Relaxed surfaces of Mn3Al9Si (P63/mmc)

Miller indices refer to the conventional cell with roughly a = 7.5 Å, c = 7.7 Å. A slab's termination, or an adsorbate's site, needn't be the most stable one. Unless it was free, the lattice is the bulk crystal's, which may come from another functional.

A (0001) slab (36 Al, 12 Mn and 4 Si atoms, net moment 19.8 μB), relaxed in RPBE:
52
Lattice="7.5521 0 0 0 13.0806 0 0 0 21.985" pbc="T T F"
Si 0 13.076 7.097
Al 2.204 1.26 7.744
Al 5.348 1.26 7.744
Al 3.776 3.887 7.717
Al 1.53 7.864 7.714
Al 6.022 7.864 7.714
Al 0 10.548 7.733
Al 0 5.932 8.843
Al 1.367 3.557 8.918
Al 6.185 3.557 8.918
Al 2.406 10.121 8.931
Al 5.146 10.121 8.931
Mn 2.5 5.787 9.01
Mn 5.052 5.787 9.01
Mn 3.776 8.032 9.021
Al 3.776 12.494 8.993
Mn 0 1.497 9.138
Mn 1.311 12.336 9.142
Mn 6.241 12.336 9.142
Al 3.776 3.844 10.535
Al 1.454 7.886 10.515
Al 6.098 7.886 10.515
Al 2.298 1.323 10.591
Al 5.254 1.323 10.591
Al 0 10.436 10.564
Si 3.776 6.548 10.913
Si 0 13.073 11.072
Al 0 2.696 11.45
Al 1.478 5.217 11.394
Al 6.074 5.217 11.394
Al 3.776 9.185 11.421
Al 2.322 11.735 11.47
Al 5.23 11.735 11.47
Mn 3.776 5.043 12.847
Mn 2.465 7.285 12.843
Mn 5.087 7.285 12.843
Mn 1.276 0.753 12.975
Mn 6.276 0.753 12.975
Al 0 7.127 12.992
Mn 0 11.589 12.964
Al 3.776 0.609 13.142
Al 2.409 2.983 13.067
Al 5.143 2.983 13.067
Al 1.37 9.5 13.054
Al 6.182 9.5 13.054
Al 1.572 5.28 14.241
Al 5.98 5.28 14.241
Al 0 2.653 14.268
Al 3.776 9.073 14.252
Al 2.246 11.757 14.271
Al 5.306 11.757 14.271
Si 3.776 6.545 14.889

A (0001) slab with C added as an adsorbate (36 Al, 1 C, 12 Mn and 4 Si atoms, net moment 18.5 μB), relaxed in RPBE with the first 27 atoms held:
53
Lattice="7.5521 0 0 0 13.0806 0 0 0 21.985" pbc="T T F"
Si 0 13.076 5.847
Al 2.204 1.26 6.494
Al 5.348 1.26 6.494
Al 3.776 3.887 6.467
Al 1.53 7.864 6.464
Al 6.022 7.864 6.464
Al 0 10.548 6.483
Al 0 5.932 7.593
Al 1.367 3.557 7.668
Al 6.185 3.557 7.668
Al 2.406 10.121 7.681
Al 5.146 10.121 7.681
Al 3.776 12.494 7.743
Mn 2.5 5.787 7.76
Mn 5.052 5.787 7.76
Mn 3.776 8.032 7.771
Mn 0 1.497 7.888
Mn 1.311 12.336 7.892
Mn 6.241 12.336 7.892
Al 2.298 1.323 9.341
Al 5.254 1.323 9.341
Al 3.776 3.844 9.285
Al 1.454 7.886 9.265
Al 6.098 7.886 9.265
Al 0 10.436 9.314
Si 3.776 6.548 9.663
Si 0 13.073 9.822
Al 0 2.695 10.223
Al 1.494 5.213 10.182
Al 6.058 5.213 10.182
Al 3.776 9.176 10.171
Al 2.325 11.746 10.222
Al 5.227 11.745 10.222
Mn 3.776 5.027 11.632
Mn 2.444 7.289 11.59
Mn 5.109 7.289 11.59
Mn 1.266 0.773 11.723
Mn 6.286 0.773 11.724
Al 0 7.133 11.718
Mn 0 11.591 11.7
Al 2.414 2.977 11.783
Al 5.138 2.977 11.783
Al 1.371 9.511 11.802
Al 6.181 9.511 11.801
Al 3.776 0.605 11.899
Al 3.776 9.106 12.978
Al 2.211 11.793 13.026
Al 5.341 11.792 13.025
Al 0 2.557 13.117
Al 1.623 5.318 13.096
Al 5.929 5.318 13.096
Si 3.776 6.618 13.587
C 0 4.422 13.683
